Relaxed structures from a DFT study of the aqueous oxidation of the Si-Si bond of SiH(OH)-Si on an edge of a ten-atom cage cut from silicon and capped with H, as on a (100) face (a cluster model of silicon) by peracetic acid; 3 further explicit waters, multistep oxidation

They can include metastable forms and fragments. Learned potentials proposed many of the starting structures.

The reactants' complex (2 C, 26 H, 7 O and 10 Si atoms, singlet), relaxed in B3LYP-D4 in a continuum of water:
45
pbc="F F F"
O -1.974 -1.839 -0.06
Si -0.471 -2.257 -0.638
Si 0.286 -0.83 -2.347
Si 2.406 -1.559 -3.05
Si 3.934 -1.47 -1.271
Si 4.057 0.716 -0.425
Si 1.931 1.422 0.28
Si 0.5 1.377 -1.58
Si 1.156 -0.02 1.962
Si 1.058 -2.218 1.147
Si 3.186 -2.901 0.431
O -3.863 0.751 2.503
O -2.801 1.603 2.941
C -2.314 2.394 1.96
C -1.278 3.33 2.503
O -2.695 2.35 0.808
O -3.416 0.179 -0.847
O -3.029 1.084 -3.437
O -2.739 -1.602 2.529
H -2.488 -1.051 -0.43
H -0.549 -3.643 -1.184
H -0.651 -0.878 -3.509
H 2.323 -2.954 -3.566
H 2.878 -0.69 -4.165
H 5.28 -1.906 -1.744
H 4.567 1.638 -1.479
H 5.015 0.754 0.715
H 2.02 2.813 0.811
H 1.087 2.215 -2.664
H -0.824 1.95 -1.232
H -0.196 0.401 2.413
H 2.071 0.059 3.135
H 0.578 -3.126 2.231
H 4.136 -2.867 1.578
H 3.129 -4.302 -0.072
H -3.414 -0.161 2.528
H -1.712 4.342 2.519
H -0.962 3.052 3.516
H -0.418 3.335 1.819
H -3.219 0.926 -0.244
H -3.251 0.519 -1.758
H -2.558 1.932 -3.434
H -2.424 0.477 -3.894
H -1.95 -1.599 3.093
H -2.404 -1.745 1.608

The products' complex (2 C, 26 H, 7 O and 10 Si atoms, singlet), relaxed in B3LYP-D4 in a continuum of water:
45
pbc="F F F"
O 0.063 2.511 1.355
Si 1.198 1.317 1.342
Si 2.707 1.611 -0.434
Si 1.637 1.728 -2.519
Si 0.777 -0.357 -3.16
Si 2.549 -1.893 -3.275
Si 3.543 -2.126 -1.161
Si 4.369 -0.048 -0.448
Si 1.944 -2.964 0.337
Si 0.066 -1.558 0.49
Si -0.832 -1.142 -1.644
O 0.466 -0.16 1.299
O -3.144 0.89 1.069
C -3.715 -0.191 1.194
C -4.693 -0.742 0.199
O -3.491 -0.981 2.227
O -1.472 2.599 3.672
O -1.486 -0.145 3.68
O -1.817 2.667 -0.509
H -0.96 2.674 2.833
H 1.877 1.426 2.654
H 3.368 2.924 -0.171
H 0.548 2.742 -2.471
H 2.627 2.171 -3.54
H 0.145 -0.224 -4.506
H 3.56 -1.417 -4.26
H 2.044 -3.216 -3.739
H 4.681 -3.088 -1.247
H 5.457 0.376 -1.372
H 4.955 -0.177 0.915
H 2.543 -3.151 1.688
H 1.474 -4.291 -0.153
H -0.968 -2.228 1.321
H -1.341 -2.454 -2.137
H -1.979 -0.199 -1.566
H -2.348 2.956 3.463
H -4.984 0.03 -0.523
H -5.577 -1.146 0.714
H -4.21 -1.577 -0.334
H -0.58 2.595 0.591
H -2.74 -0.613 2.811
H -1.534 0.843 3.751
H -0.734 -0.298 3.083
H -1.583 2.346 -1.393
H -2.408 1.98 -0.127

An intermediate (2 C, 26 H, 7 O and 10 Si atoms, singlet), relaxed in B3LYP-D4 in a continuum of water:
45
pbc="F F F"
O 2.427 -1.468 0.677
Si 0.995 0.241 -0.176
Si 0.402 -1.265 -1.873
Si -1.825 -0.754 -2.418
Si -3.168 -0.936 -0.499
Si -3.062 -3.166 0.233
Si -0.85 -3.721 0.797
Si 0.471 -3.487 -1.128
Si -0.172 -2.299 2.536
Si -0.226 -0.069 1.812
Si -2.457 0.435 1.273
O -0.016 1.652 -0.6
O 0.408 2.169 -1.885
C -0.478 3.059 -2.387
C -0.03 3.53 -3.738
O -1.485 3.399 -1.805
O 3.338 -0.103 2.801
O 0.656 3.645 1.264
O 2.912 2.587 2.475
H 3.146 -1.67 0.058
H 2.317 0.896 -0.224
H 1.276 -1.097 -3.071
H -1.936 0.603 -3.016
H -2.33 -1.728 -3.427
H -4.58 -0.603 -0.848
H -3.55 -4.074 -0.843
H -3.946 -3.353 1.419
H -0.804 -5.137 1.267
H 1.866 -3.941 -0.886
H -0.102 -4.363 -2.191
H 1.157 -2.685 3.075
H -1.159 -2.437 3.647
H 0.259 0.844 2.884
H -2.627 1.874 0.942
H -3.327 0.14 2.448
H 4.279 -0.187 3.015
H -0.055 4.63 -3.752
H -0.754 3.16 -4.481
H 0.974 3.169 -3.993
H 2.865 -1.021 1.452
H 3.187 0.866 2.661
H 0.332 3.024 0.577
H -0.072 3.708 1.9
H 2.096 2.933 2.035
H 3.646 2.999 1.994

An intermediate (2 C, 26 H, 7 O and 10 Si atoms, singlet), relaxed in B3LYP-D4 in a continuum of water:
45
pbc="F F F"
O -2.847 0.45 0.883
Si -1.713 -0.324 -0.146
Si -0.331 -2.189 0.356
Si 1.958 -1.682 0.395
Si 2.55 -0.653 -1.633
Si 2.191 -2.224 -3.343
Si -0.083 -2.804 -3.437
Si -0.684 -3.741 -1.37
Si -1.338 -0.867 -3.873
Si -1.007 0.695 -2.152
Si 1.272 1.243 -2.169
O -0.351 0.618 0.894
O -0.579 2.057 0.927
C 0.493 2.759 1.31
C 0.216 4.232 1.254
O 1.548 2.254 1.653
O 1.492 1.575 4.397
O -2.7 0.904 3.54
O -0.317 0.041 3.396
H -3.754 0.194 0.661
H -2.808 -1.194 -0.794
H -0.724 -2.836 1.646
H 2.78 -2.923 0.51
H 2.317 -0.821 1.554
H 4 -0.294 -1.613
H 2.62 -1.655 -4.654
H 3.011 -3.445 -3.099
H -0.292 -3.805 -4.525
H 0.138 -4.966 -1.15
H -2.111 -4.172 -1.405
H -0.909 -0.315 -5.191
H -2.779 -1.226 -3.999
H -1.809 1.915 -2.478
H 1.585 2.37 -1.25
H 1.69 1.683 -3.533
H 2.254 1.098 4.762
H 0.524 4.685 2.208
H 0.84 4.661 0.454
H -0.84 4.45 1.051
H 1.798 1.941 3.543
H -2.831 0.753 2.565
H -1.265 0.378 3.623
H -3.339 0.326 3.984
H -0.249 0.23 2.388
H 0.383 0.623 3.862

A reactant or product on its own (16 H, 2 O and 10 Si atoms, singlet), relaxed in B3LYP-D4 in a continuum of water:
28
pbc="F F F"
O 0.105 2.137 2.85
Si 0.983 2.169 1.446
O 1.87 0.795 1.29
Si 1.86 -0.866 1.276
Si 2.335 -1.539 -0.921
Si 0.611 -0.826 -2.345
Si -1.36 -1.919 -1.687
Si -1.962 -1.23 0.475
Si -0.221 -1.716 1.977
Si -2.477 1.056 0.352
Si -0.594 2.306 -0.278
Si 0.318 1.507 -2.291
H 0.571 2.18 3.7
H 1.963 3.283 1.482
H 2.918 -1.325 2.217
H 3.642 -0.97 -1.355
H 2.429 -3.025 -0.976
H 0.946 -1.21 -3.748
H -1.14 -3.392 -1.719
H -2.466 -1.599 -2.631
H -3.182 -1.971 0.911
H -0.557 -1.22 3.34
H -0.08 -3.199 2.047
H -3.554 1.231 -0.663
H -2.994 1.553 1.656
H -0.984 3.734 -0.458
H -0.603 1.878 -3.402
H 1.623 2.179 -2.546
